Relaxed surfaces of Rh5Pt2 (C2/m)

Miller indices refer to the conventional cell with roughly a = 8.6 Å, b = 3.8 Å, c = 6.1 Å, beta = 98.1°. A slab's termination, or an adsorbate's site, needn't be the most stable one. Unless it was free, the lattice is the bulk crystal's, which may come from another functional.

A (210) slab (16 Pt and 40 Rh atoms), relaxed in r2SCAN:
56
Lattice="6.074 0 0 1.2088 11.4566 0 0 0 25.5074" pbc="T T F"
Rh 3.68 5.506 7.346
Pt 3.075 8.091 7.494
Rh 2.475 10.686 7.708
Rh 0.664 1.831 7.915
Rh 6.065 4.52 8.082
Pt 5.525 7.163 8.192
Rh 4.861 9.819 8.445
Rh 3.033 0.948 8.638
Pt 2.424 3.614 8.711
Rh 1.788 6.258 8.994
Rh 1.168 8.898 9.162
Rh 5.435 0.058 9.339
Pt 4.831 2.686 9.534
Rh 4.232 5.338 9.808
Rh 3.636 7.956 10.064
Pt 3.004 10.616 10.256
Rh 1.204 1.823 10.412
Rh 0.609 4.437 10.646
Rh 6.098 7.083 10.838
Pt 5.502 9.728 11.041
Rh 3.667 0.928 11.222
Rh 3.065 3.531 11.445
Pt 2.432 6.174 11.655
Rh 1.84 8.826 11.854
Rh 0.022 0.002 12.063
Rh 5.485 2.633 12.256
Pt 4.874 5.269 12.463
Rh 4.24 7.925 12.644
Rh 3.647 10.544 12.863
Pt 1.804 1.743 13.045
Rh 1.193 4.38 13.252
Rh 6.656 7.01 13.444
Rh 6.047 9.643 13.653
Pt 4.246 0.838 13.853
Rh 3.613 3.482 14.063
Rh 3.011 6.085 14.285
Pt 2.385 8.741 14.466
Rh 1.789 11.386 14.67
Rh 6.069 2.576 14.861
Rh 5.474 5.189 15.096
Pt 4.883 7.854 15.251
Rh 4.251 10.513 15.443
Rh 2.447 1.674 15.7
Pt 1.848 4.326 15.973
Rh 1.243 6.955 16.168
Rh 6.719 9.571 16.345
Rh 4.89 0.755 16.513
Pt 4.255 3.398 16.797
Rh 3.646 6.065 16.869
Rh 3.026 8.651 17.063
Pt 2.363 11.307 17.315
Rh 0.613 2.492 17.426
Rh 6.015 5.182 17.593
Rh 5.412 7.783 17.799
Pt 4.812 10.378 18.013
Rh 2.998 1.506 18.162
